Relaxed structures from a DFT study of B on Se's site in free-standing monolayer 1T-PtSe2

They can include metastable forms and reference structures, such as a clean host or a free molecule. Learned potentials proposed many of the starting structures, and made any amorphous part.

A slab (BPt64Se127, charge -1), relaxed in r2SCAN+rVV10:
192
Lattice="29.4756 0 0 -14.7378 25.5266 0 0 0 19" pbc="T T F"
Se 1.875 1.045 7.982
Se 27.601 1.045 7.983
Se 0 4.292 7.982
Se 3.834 4.341 8.039
Se 25.642 4.34 8.039
Se 14.738 23.227 8.039
Se 5.561 1.073 8.146
Se 23.915 1.073 8.146
Se -1.867 7.47 8.145
Se 1.867 7.47 8.145
Se -11.045 23.365 8.145
Se 11.045 23.365 8.146
Se 7.401 4.262 8.248
Se 22.074 4.262 8.248
Se 5.55 7.469 8.248
Se 23.926 7.469 8.248
Se 0 10.651 8.211
Se 12.886 20.177 8.248
Se 16.59 20.177 8.247
Se -7.356 23.392 8.211
Se 7.356 23.392 8.212
Se 9.231 1.076 8.254
Se 12.901 1.076 8.3
Se 16.574 1.076 8.3
Se 20.244 1.076 8.254
Se 11.066 4.266 8.315
Se 14.738 4.267 8.336
Se 18.409 4.266 8.315
Se 9.228 7.455 8.318
Se 20.247 7.455 8.318
Se -3.705 10.647 8.254
Se 3.705 10.647 8.254
Se 7.385 10.642 8.315
Se 22.09 10.642 8.314
Se -5.54 13.826 8.299
Se -1.849 13.831 8.262
Se 1.849 13.831 8.262
Se 5.54 13.826 8.299
Se 9.222 13.821 8.335
Se 20.254 13.821 8.335
Se -7.376 17.007 8.299
Se -3.691 17.014 8.279
Se 0 17.018 8.269
Se 3.691 17.014 8.279
Se 7.376 17.007 8.299
Se 11.057 17.001 8.314
Se 14.738 16.998 8.317
Se 18.419 17.001 8.314
Se -9.212 20.185 8.254
Se -5.527 20.2 8.262
Se -1.842 20.209 8.269
Se 1.842 20.209 8.269
Se 5.527 20.2 8.262
Se 9.212 20.185 8.254
Se -3.677 23.404 8.262
Se 0 23.407 8.28
Se 3.677 23.404 8.262
Se 12.902 7.453 8.358
Se 16.574 7.453 8.358
Se 11.063 10.637 8.358
Se 14.738 10.636 8.374
Se 18.413 10.637 8.358
Se 12.899 13.818 8.358
Se 16.576 13.818 8.358
Pt 0 0.103 9.328
Pt -1.753 3.139 9.328
Pt 1.753 3.139 9.328
Pt 3.673 0.007 9.403
Pt 25.803 0.007 9.403
Pt 0 6.368 9.403
Pt 7.359 0.003 9.526
Pt 22.117 0.003 9.526
Pt 5.506 3.189 9.49
Pt 23.969 3.189 9.49
Pt -3.673 6.365 9.49
Pt 3.673 6.365 9.49
Pt -1.84 9.562 9.526
Pt 1.84 9.562 9.526
Pt -9.219 22.343 9.526
Pt 9.219 22.343 9.526
Pt -12.904 22.354 9.49
Pt 12.904 22.354 9.49
Pt 11.049 0 9.598
Pt 14.738 0 9.62
Pt 18.427 0 9.598
Pt 9.204 3.189 9.601
Pt 12.893 3.189 9.646
Pt 16.583 3.189 9.646
Pt 20.271 3.189 9.601
Pt 7.359 6.376 9.592
Pt 22.116 6.376 9.592
Pt -5.522 9.567 9.6
Pt 5.522 9.567 9.6
Pt -7.366 12.762 9.645
Pt -3.682 12.759 9.598
Pt 0 12.757 9.571
Pt 3.682 12.759 9.598
Pt 7.366 12.762 9.645
Pt -9.211 15.957 9.645
Pt -5.526 15.954 9.619
Pt -1.842 15.952 9.596
Pt 1.842 15.952 9.596
Pt 5.526 15.954 9.619
Pt 9.211 15.957 9.645
Pt -7.371 19.149 9.598
Pt -3.686 19.146 9.596
Pt 0 19.145 9.595
Pt 3.686 19.146 9.596
Pt 7.371 19.149 9.598
Pt -11.056 19.152 9.6
Pt 11.056 19.152 9.6
Pt 14.738 19.156 9.591
Pt -5.532 22.339 9.571
Pt -1.844 22.337 9.596
Pt 1.844 22.337 9.596
Pt 5.532 22.339 9.571
Pt 11.049 6.379 9.659
Pt 14.738 6.38 9.681
Pt 18.427 6.379 9.659
Pt 9.207 9.57 9.659
Pt 12.894 9.572 9.693
Pt 16.581 9.572 9.693
Pt 20.269 9.57 9.659
Pt 11.052 12.764 9.68
Pt 14.738 12.765 9.693
Pt 18.424 12.764 9.68
Pt 12.896 15.959 9.658
Pt 16.58 15.959 9.658
B 0 2.128 9.796
Se 3.582 2.132 10.707
Se 25.893 2.132 10.707
Se -1.795 5.227 10.707
Se 1.795 5.227 10.707
Se -12.951 24.549 10.707
Se 12.951 24.549 10.707
Se 5.478 5.29 10.842
Se 23.998 5.29 10.842
Se 0 8.451 10.805
Se 14.738 21.328 10.842
Se -9.261 24.492 10.806
Se 9.261 24.492 10.806
Se 7.321 2.113 10.872
Se 11.038 2.112 10.946
Se 18.438 2.112 10.947
Se 22.155 2.113 10.872
Se 9.182 5.303 10.943
Se 20.294 5.303 10.943
Se -3.648 8.475 10.871
Se 3.648 8.475 10.871
Se 7.341 8.491 10.943
Se 22.134 8.491 10.943
Se -5.506 11.694 10.946
Se -1.83 11.672 10.89
Se 1.83 11.672 10.89
Se 5.506 11.694 10.946
Se -3.674 14.886 10.93
Se 0 14.879 10.913
Se 3.674 14.886 10.931
Se -9.205 18.102 10.946
Se -5.525 18.092 10.931
Se -1.841 18.082 10.921
Se 1.841 18.082 10.921
Se 5.525 18.092 10.931
Se 9.205 18.102 10.946
Se 12.897 18.114 10.943
Se 16.578 18.114 10.943
Se -11.065 21.321 10.871
Se -7.387 21.296 10.89
Se -3.695 21.278 10.913
Se 0 21.271 10.922
Se 3.695 21.278 10.913
Se 7.387 21.296 10.89
Se 11.065 21.321 10.872
Se -5.556 24.466 10.89
Se -1.851 24.456 10.931
Se 1.851 24.456 10.931
Se 5.556 24.466 10.89
Se 14.738 2.114 10.965
Se 12.886 5.305 10.99
Se 16.59 5.305 10.99
Se 11.038 8.5 10.998
Se 14.738 8.503 11.018
Se 18.437 8.5 10.998
Se 9.195 11.698 10.989
Se 12.89 11.703 11.018
Se 16.586 11.703 11.018
Se 20.28 11.698 10.989
Se -7.358 14.897 10.964
Se 7.358 14.897 10.964
Se 11.047 14.905 10.989
Se 14.738 14.908 10.998
Se 18.429 14.905 10.989
